Relaxed structures: Pm-3m HoMg(100) on Fm-3m VN(100)

5 cells of HoMg(100) on 8 of VN(100), with [02-1] along [001]; the film is strained by −2.6% and −2.6% in the plane and +3.5% along its normal. The learned potential PET-MAD placed the film on the substrate, for up to three pairs of terminations. DFT then relaxed up to 6 Å on each side of the interface, with the rest of the substrate held and the rest of the film rigid, and the same atoms of each slab alone.

The interface (20 Ho, 20 Mg, 48 N and 48 V atoms), relaxed in r2SCAN+rVV10:
136
Lattice="5.7975 5.7975 0 -5.7975 5.7975 0 0 0 40.32" pbc="T T F"
N -2.894 2.902 6.863
N 0.005 2.902 6.863
N -5.793 5.801 6.863
N -2.894 5.801 6.863
N 0.005 5.801 6.863
N 2.903 5.801 6.863
N -2.894 8.699 6.863
N 0.005 8.699 6.863
V -1.449 1.45 7.111
V 1.45 1.45 7.111
V -4.348 4.349 7.111
V -1.449 4.349 7.111
V 1.45 4.349 7.111
V 4.349 4.349 7.111
V -1.449 7.248 7.111
V 1.45 7.248 7.111
V 0.002 2.895 8.913
V -2.897 5.794 8.913
V 0.002 5.794 8.913
V 2.901 5.794 8.913
V -2.897 8.693 8.913
V 0.002 8.693 8.913
V 2.901 8.693 8.913
V 0.002 11.591 8.913
N -1.445 1.447 9.024
N -4.344 4.346 9.024
N -1.445 4.346 9.024
N 1.453 4.346 9.024
N -4.344 7.245 9.024
N -1.445 7.245 9.024
N 1.453 7.245 9.024
N -1.445 10.143 9.024
N 0 0 11.059
V -1.449 1.449 11.059
V 1.449 1.449 11.059
N -2.899 2.899 11.059
N 0 2.899 11.059
N 2.899 2.899 11.059
V -4.348 4.348 11.059
V -1.449 4.348 11.059
V 1.449 4.348 11.059
V 4.348 4.348 11.059
N -2.899 5.798 11.059
N 0 5.798 11.059
N 2.899 5.798 11.059
V -1.449 7.247 11.059
V 1.449 7.247 11.059
N 0 8.696 11.059
V -2.701 2.88 13.005
V -0.191 2.906 13.01
V -5.587 5.782 13.015
V -3.108 5.801 13.012
V 0.026 5.826 13.032
V 2.877 5.795 13.032
V -0.036 8.644 13.009
V -2.852 8.726 13.01
N 1.427 1.556 13.123
N 1.431 4.329 13.113
N -1.475 4.449 13.111
N 4.383 7.14 13.121
N -1.493 7.22 13.114
N 1.48 7.271 13.121
N 1.475 10.027 13.12
N -1.409 10.162 13.113
N -2.875 2.891 15.082
N -0.019 2.9 15.076
N -5.77 5.784 15.1
N -2.926 5.802 15.094
N 0.015 5.811 15.12
N 2.887 5.785 15.124
V -1.389 1.396 15.206
V 1.502 1.522 15.215
V 1.456 4.317 15.241
V -1.511 4.391 15.183
V 4.32 4.351 15.245
V -1.429 7.237 15.249
N -2.869 8.709 15.162
N -0.034 8.68 15.16
V 1.402 10.061 15.204
V 1.448 7.29 15.259
V -0.1 3.112 16.962
V -0.152 5.609 17.029
V -5.638 5.773 17.025
V -3.048 5.807 17.014
V 3.066 5.995 17.04
V 3.038 8.497 16.981
V 2.745 3.014 17.123
V 0.124 8.582 17.121
N 1.39 1.565 17.299
N -1.505 7.233 17.305
N 1.514 10.021 17.274
N -1.404 10.154 17.303
N -1.238 1.468 17.374
N -1.63 4.338 17.352
N 1.431 4.463 17.384
N 1.477 7.149 17.386
Ho 0.457 1.766 19.373
Ho -3.563 3.982 19.401
Ho 1.433 5.823 19.395
Ho -1.773 7.028 19.526
Ho -1.209 10.319 19.538
Mg -0.869 4.467 21.498
Mg 3.663 7.091 21.524
Mg 2.403 3.358 21.576
Mg 0.359 8.184 21.604
Mg -4.426 5.794 21.726
Ho -2.03 6.934 23.531
Ho -1.003 10.413 23.531
Ho 1.389 5.777 23.567
Ho 0.214 2.291 23.672
Ho -3.24 3.481 23.656
Mg 2.545 3.46 25.468
Mg -0.934 4.62 25.468
Mg -4.412 5.779 25.468
Mg 3.704 6.939 25.468
Mg 0.226 8.098 25.468
Ho 0.226 2.301 27.416
Ho -3.253 3.46 27.416
Ho 1.385 5.779 27.416
Ho -2.093 6.939 27.416
Ho -0.934 10.417 27.416
Mg 2.547 3.459 29.381
Mg -0.932 4.619 29.381
Mg -4.41 5.778 29.381
Mg 3.706 6.938 29.381
Mg 0.228 8.097 29.381
Ho 0.226 2.299 31.373
Ho -3.253 3.459 31.373
Ho 1.385 5.778 31.373
Ho -2.093 6.937 31.373
Ho -0.934 10.416 31.373
Mg 2.546 3.458 33.415
Mg -0.933 4.618 33.415
Mg -4.411 5.777 33.415
Mg 3.705 6.937 33.415
Mg 0.227 8.096 33.415

The slab of Fm-3m VN(100) alone (48 N and 48 V atoms), relaxed in r2SCAN+rVV10:
96
Lattice="5.7975 5.7975 0 -5.7975 5.7975 0 0 0 24" pbc="T T F"
N -2.894 2.902 6.764
N 0.005 2.902 6.764
N -5.793 5.801 6.764
N -2.894 5.801 6.764
N 0.005 5.801 6.764
N 2.903 5.801 6.764
N -2.894 8.699 6.764
N 0.005 8.699 6.764
V -1.449 1.45 7.012
V 1.45 1.45 7.012
V -4.348 4.349 7.012
V -1.449 4.349 7.012
V 1.45 4.349 7.012
V 4.349 4.349 7.012
V -1.449 7.248 7.012
V 1.45 7.248 7.012
V 0.002 2.895 8.814
V -2.897 5.794 8.814
V 0.002 5.794 8.814
V 2.901 5.794 8.814
V -2.897 8.693 8.814
V 0.002 8.693 8.814
V 2.901 8.693 8.814
V 0.002 11.591 8.814
N -1.445 1.447 8.925
N -4.344 4.346 8.925
N -1.445 4.346 8.925
N 1.453 4.346 8.925
N -4.344 7.245 8.925
N -1.445 7.245 8.925
N 1.453 7.245 8.925
N -1.445 10.143 8.925
N 0 0 10.96
V -1.449 1.449 10.96
V 1.449 1.449 10.96
N -2.899 2.899 10.96
N 0 2.899 10.96
N 2.899 2.899 10.96
V -4.348 4.348 10.96
V -1.449 4.348 10.96
V 1.449 4.348 10.96
V 4.348 4.348 10.96
N -2.899 5.798 10.96
N 0 5.798 10.96
N 2.899 5.798 10.96
V -1.449 7.247 10.96
V 1.449 7.247 10.96
N 0 8.696 10.96
N 1.437 1.59 12.938
V -2.713 2.88 12.941
V -0.204 2.91 12.938
V 2.878 3.136 12.881
V 2.915 5.557 12.878
V -5.591 5.78 12.931
V -3.089 5.81 12.932
V -0.015 5.965 12.947
N 4.359 7.101 12.933
N 1.575 7.218 12.936
N -1.578 7.273 12.934
N 1.315 4.364 13.018
N -1.473 4.458 13.011
V 0.013 8.527 12.953
N 1.472 10.029 13.009
N -1.32 10.127 13.019
V -1.446 1.545 14.888
V -4.351 7.144 14.902
V 1.379 7.207 14.907
V -1.369 7.284 14.896
N 0.045 2.898 15.011
N 2.881 2.888 14.991
N -2.836 5.808 15.009
N -0.039 5.769 15.03
N 2.922 5.809 14.989
N 5.746 5.801 15.007
N 0.041 8.728 15.031
N 2.845 8.692 15.012
V -1.456 4.28 15.103
V -4.339 4.437 15.094
V 1.461 4.391 15.095
V -1.459 10.108 15.1
V -2.82 2.974 16.896
V -0.051 2.99 16.893
V 2.944 2.985 16.883
V -2.95 5.729 16.896
V 0.036 5.712 16.918
V 2.88 5.716 16.885
V -0.054 8.786 16.915
V 0.031 11.514 16.892
N -1.449 1.468 17.038
N -4.344 7.226 17.028
N 1.453 7.217 17.029
N -1.449 7.273 17.04
N 1.451 4.316 17.237
N -1.453 4.398 17.245
N 4.35 4.384 17.25
N 1.456 10.1 17.226

The strained slab of Pm-3m HoMg(100) alone (20 Ho and 20 Mg atoms), relaxed in r2SCAN+rVV10:
40
Lattice="5.7975 5.7975 0 -5.7975 5.7975 0 0 0 26.88" pbc="T T F"
Ho 0.032 2.505 6.736
Ho -3.446 3.665 6.736
Ho 4.67 4.824 6.736
Ho 1.192 5.984 6.736
Ho -2.287 7.143 6.736
Mg 2.351 3.665 8.572
Mg -1.127 4.824 8.572
Mg -4.606 5.984 8.572
Mg 3.511 7.143 8.572
Mg 0.032 8.303 8.572
Ho 0.032 2.505 10.459
Ho -3.447 3.665 10.459
Ho 4.67 4.824 10.459
Ho 1.192 5.984 10.459
Ho -2.287 7.143 10.459
Mg 2.351 3.664 12.415
Mg -1.128 4.824 12.415
Mg -4.606 5.983 12.415
Mg 3.51 7.143 12.415
Mg 0.032 8.302 12.415
Ho 0.032 2.505 14.363
Ho -3.447 3.664 14.363
Ho 4.67 4.824 14.363
Ho 1.191 5.983 14.363
Ho -2.287 7.143 14.363
Mg 2.353 3.663 16.328
Mg -1.126 4.823 16.328
Mg -4.604 5.982 16.328
Mg 3.512 7.142 16.328
Mg 0.034 8.301 16.328
Ho 0.032 2.503 18.32
Ho -3.447 3.663 18.32
Ho 4.67 4.822 18.32
Ho 1.191 5.982 18.32
Ho -2.287 7.141 18.32
Mg 2.352 3.662 20.362
Mg -1.127 4.822 20.362
Mg -4.605 5.981 20.362
Mg 3.511 7.141 20.362
Mg 0.033 8.3 20.362

The interface (20 Ho, 20 Mg, 48 N and 48 V atoms), relaxed in r2SCAN+rVV10:
136
Lattice="5.7975 5.7975 0 -5.7975 5.7975 0 0 0 40.32" pbc="T T F"
N -2.894 2.902 6.978
N 0.005 2.902 6.978
N -5.793 5.801 6.978
N -2.894 5.801 6.978
N 0.005 5.801 6.978
N 2.903 5.801 6.978
N -2.894 8.699 6.978
N 0.005 8.699 6.978
V -1.449 1.45 7.226
V 1.45 1.45 7.226
V -4.348 4.349 7.226
V -1.449 4.349 7.226
V 1.45 4.349 7.226
V 4.349 4.349 7.226
V -1.449 7.248 7.226
V 1.45 7.248 7.226
V 0.002 2.895 9.028
V -2.897 5.794 9.028
V 0.002 5.794 9.028
V 2.901 5.794 9.028
V -2.897 8.693 9.028
V 0.002 8.693 9.028
V 2.901 8.693 9.028
V 0.002 11.591 9.028
N -1.445 1.447 9.139
N -4.344 4.346 9.139
N -1.445 4.346 9.139
N 1.453 4.346 9.139
N -4.344 7.245 9.139
N -1.445 7.245 9.139
N 1.453 7.245 9.139
N -1.445 10.143 9.139
N 0 0 11.174
V -1.449 1.449 11.174
V 1.449 1.449 11.174
N -2.899 2.899 11.174
N 0 2.899 11.174
N 2.899 2.899 11.174
V -4.348 4.348 11.174
V -1.449 4.348 11.174
V 1.449 4.348 11.174
V 4.348 4.348 11.174
N -2.899 5.798 11.174
N 0 5.798 11.174
N 2.899 5.798 11.174
V -1.449 7.247 11.174
V 1.449 7.247 11.174
N 0 8.696 11.174
V 0.207 2.879 13.123
V 2.692 2.922 13.114
V -2.718 5.789 13.148
V 2.884 5.991 13.123
V 2.917 8.505 13.121
N -1.334 1.438 13.207
N -1.43 4.231 13.18
N -4.23 4.333 13.203
N 4.231 4.362 13.183
N 1.432 4.471 13.201
V -0.183 5.821 13.151
N -4.328 7.13 13.229
N 1.345 7.266 13.233
N -1.469 7.373 13.193
V -0.011 8.876 13.151
V 0.016 11.418 13.153
N 0.003 0.006 15.225
N -2.904 2.904 15.225
N 0.005 2.877 15.196
N 2.896 2.898 15.206
V -1.44 4.363 15.214
N -2.909 5.775 15.212
N 0.006 5.815 15.204
N 2.894 5.789 15.203
V -1.469 7.219 15.225
N -0.004 8.665 15.223
V -1.406 10.142 15.218
V 1.429 4.349 15.26
V -4.312 7.23 15.324
V 4.32 7.237 15.275
V 1.409 10.122 15.261
V 1.464 7.261 15.354
V 0.082 0.138 17.148
V 0.099 2.772 17.092
V 2.736 2.949 17.121
V 0.094 5.768 17.114
V -2.975 5.86 17.129
V 2.8 5.874 17.125
V 2.891 8.52 17.164
V 0.03 8.694 17.156
N -1.423 4.318 17.263
N 4.343 4.379 17.284
N -1.481 7.266 17.348
N -4.321 4.342 17.371
N 1.412 4.351 17.394
N 4.368 7.217 17.401
N 1.391 7.242 17.517
N -4.299 7.262 17.53
Mg -1.012 4.11 19.311
Mg 4.349 4.932 19.373
Mg -2.024 7.446 19.44
Mg -4.083 4.284 19.508
Mg 1.044 6.928 19.623
Ho 0.864 0.919 21.44
Ho 1.942 4.352 21.476
Ho 3.251 7.925 21.633
Ho -0.326 8.989 21.808
Ho -1.49 5.576 21.919
Mg 4.31 5.572 23.507
Mg -0.245 3.183 23.558
Mg -3.838 4.414 23.564
Mg 0.954 6.683 23.552
Mg -2.736 7.905 23.56
Ho 0.848 0.913 25.42
Ho 2.008 4.392 25.42
Ho -1.471 5.551 25.42
Ho 3.167 7.87 25.42
Ho -0.311 9.03 25.42
Mg -0.311 3.232 27.368
Mg -3.79 4.392 27.368
Mg 4.327 5.551 27.368
Mg 0.848 6.711 27.368
Mg -2.63 7.87 27.368
Ho 0.845 0.914 29.349
Ho 2.004 4.393 29.349
Ho -1.474 5.552 29.349
Ho 3.164 7.871 29.349
Ho -0.315 9.031 29.349
Mg -0.31 3.234 31.333
Mg -3.789 4.394 31.333
Mg 4.328 5.553 31.333
Mg 0.849 6.713 31.333
Mg -2.629 7.872 31.333
Ho 0.849 0.914 33.263
Ho 2.008 4.392 33.263
Ho -1.47 5.552 33.263
Ho 3.168 7.871 33.263
Ho -0.311 9.03 33.263

The strained slab of Pm-3m HoMg(100) alone (20 Ho and 20 Mg atoms), relaxed in r2SCAN+rVV10:
40
Lattice="5.7975 5.7975 0 -5.7975 5.7975 0 0 0 26.88" pbc="T T F"
Mg -0.264 3.229 6.529
Mg -3.743 4.392 6.529
Mg 4.373 5.548 6.529
Mg 0.895 6.707 6.529
Mg -2.584 7.867 6.53
Ho 0.894 0.91 8.598
Ho 2.054 4.389 8.598
Ho -1.423 5.548 8.598
Ho 3.214 7.869 8.597
Ho -0.264 9.027 8.598
Mg -0.265 3.229 10.573
Mg -3.743 4.389 10.573
Mg 4.373 5.549 10.573
Mg 0.895 6.708 10.573
Mg -2.584 7.868 10.573
Ho 0.895 0.911 12.528
Ho 2.054 4.389 12.528
Ho -1.424 5.549 12.528
Ho 3.214 7.868 12.528
Ho -0.265 9.027 12.528
Mg -0.265 3.23 14.476
Mg -3.743 4.389 14.476
Mg 4.373 5.549 14.476
Mg 0.895 6.708 14.476
Mg -2.584 7.868 14.476
Ho 0.891 0.912 16.456
Ho 2.051 4.39 16.456
Ho -1.428 5.55 16.456
Ho 3.21 7.869 16.456
Ho -0.268 9.028 16.456
Mg -0.264 3.232 18.44
Mg -3.742 4.391 18.44
Mg 4.374 5.551 18.44
Mg 0.896 6.71 18.44
Mg -2.583 7.87 18.44
Ho 0.895 0.911 20.37
Ho 2.055 4.39 20.37
Ho -1.424 5.549 20.37
Ho 3.214 7.868 20.37
Ho -0.264 9.028 20.37
